Relaxed surfaces of YO2K2 (P-3m1)

Miller indices refer to the conventional cell with roughly a = 3.5 Å, c = 10.2 Å. A slab's termination, or an adsorbate's site, needn't be the most stable one. Unless it was free, the lattice is the bulk crystal's, which may come from another functional.

A (0001) slab (4 K, 4 O and 2 Y atoms), relaxed in r2SCAN:
10
Lattice="3.5238 0 0 -1.7619 3.0517 0 0 0 31.9414" pbc="T T F"
K 0 2.034 7.75
O 1.762 1.017 9.723
Y 0 0 10.846
O 0 2.034 11.986
K 1.762 1.017 13.915
K 0 2.034 18.027
O 1.762 1.017 19.955
Y 0 0 21.096
O 0 2.034 22.219
K 1.762 1.017 24.191

A (01-13) slab (12 K, 12 O and 6 Y atoms), relaxed in r2SCAN:
30
Lattice="3.5238 0 0 -1.7619 13.7264 0 0 0 28.0017" pbc="T T F"
K 0 3.028 6.974
K 1.762 10.193 8.067
O 1.762 1.5 8.399
O 0 12.28 8.533
Y 1.762 13.684 8.563
K 1.762 5.529 9.731
Y 1.762 2.118 10.576
O 0 3.592 10.623
O 0 0.54 10.664
K 0 11.911 11.132
K 0 7.634 12.278
O 1.762 2.575 12.881
Y 0 4.097 12.859
O 1.762 5.613 12.86
K 0 0.494 13.329
K 1.762 9.683 14.673
O 0 4.564 15.141
Y 1.762 6.08 15.143
O 0 7.602 15.12
K 1.762 2.542 15.724
K 0 11.992 16.87
O 1.762 9.637 17.338
O 1.762 6.585 17.379
Y 0 8.059 17.426
K 0 4.648 18.271
Y 1.762 10.219 19.439
O 0 11.623 19.468
O 0 8.677 19.602
K 1.762 13.71 19.934
K 1.762 7.149 21.027

A (01-12) slab (12 K, 12 O and 6 Y atoms), relaxed in r2SCAN:
30
Lattice="3.5238 0 0 0 11.9101 0 0 0 29.2502" pbc="T T F"
K 1.762 7.009 7.082
K 1.762 1.776 7.381
O 0 8.952 7.969
Y 1.762 10.318 8.28
O 0 11.862 8.437
K 0 8.061 10.439
K 0 3.582 10.543
O 1.762 10.438 10.461
Y 0 0.088 10.699
O 1.762 1.525 11.025
O 0 0.085 13.042
K 1.762 9.848 13.097
Y 1.762 1.59 13.314
K 1.762 5.161 13.464
O 0 3.068 13.609
O 1.762 1.623 15.641
K 0 11.44 15.786
Y 0 3.101 15.936
O 1.762 4.606 16.208
K 0 6.754 16.153
O 0 3.167 18.226
Y 1.762 4.604 18.551
K 1.762 1.109 18.707
O 0 6.164 18.789
K 1.762 8.541 18.811
O 1.762 4.74 20.814
Y 0 6.284 20.97
O 1.762 7.65 21.281
K 0 2.915 21.869
K 0 9.593 22.168

A (01-11) slab (10 K, 10 O and 5 Y atoms), relaxed in r2SCAN:
25
Lattice="3.5238 0 0 -1.7619 10.673 0 0 0 29.3966" pbc="T T F"
K 1.762 7.841 6.967
O 0 9.417 8.356
Y 1.762 10.641 9.04
K 0 3.463 9.073
O 1.762 1.408 9.574
K 0 7.887 10.513
O 1.762 10.17 11.164
Y 1.762 0.942 11.801
O 0 2.247 12.463
K 1.762 4.326 12.643
K 1.762 8.947 13.623
O 1.762 0.364 14.059
Y 0 1.745 14.698
O 1.762 3.126 15.337
K 0 5.216 15.773
K 0 9.837 16.753
O 0 1.244 16.934
Y 1.762 2.548 17.596
O 0 3.993 18.233
K 1.762 6.276 18.884
O 1.762 2.082 19.823
K 0 0.028 20.323
Y 0 3.522 20.356
O 1.762 4.746 21.041
K 0 6.323 22.429
